Relaxed point defects in LaRh6GeAs3 (P-6m2)

Each is one defect in a periodic cell, named by the atoms that it adds and removes. Nearby atoms may have rearranged, and its site needn't be the most stable one. Unless it was free, the lattice is the bulk crystal's, which may come from another functional.

One interstitial H atom (As6Ge2HLa2Rh12), relaxed in r2SCAN with the lattice free:
23
Lattice="7.2206 0.008 0.0001 3.6032 -6.3158 0 -0.0005 -0.0018 -7.7135" pbc="T T T"
As 8.652 -5.117 -5.862
As 7.144 -2.456 -5.876
Rh 4.98 -1.262 -5.889
As 5.62 -5.118 -5.815
Rh 2.1 -1.287 -5.835
Rh 3.542 -3.824 -5.726
Rh 7.129 -5.822 -3.908
H 3.093 -4.023 -3.908
Rh 8.591 -3.378 -3.905
Rh 5.766 -3.296 -3.906
Ge 3.603 -1.948 -3.906
La 7.139 -0.136 -3.907
Rh 3.543 -3.823 -2.086
As 5.62 -5.117 -1.999
As 8.653 -5.116 -1.951
Rh 2.1 -1.285 -1.978
As 7.144 -2.455 -1.936
Rh 4.98 -1.261 -1.925
La 10.786 -6.283 -0.05
Rh 7.118 -5.889 -0.051
Rh 5.686 -3.408 -0.05
Rh 8.591 -3.4 -0.049
Ge 3.519 -2.146 -0.05
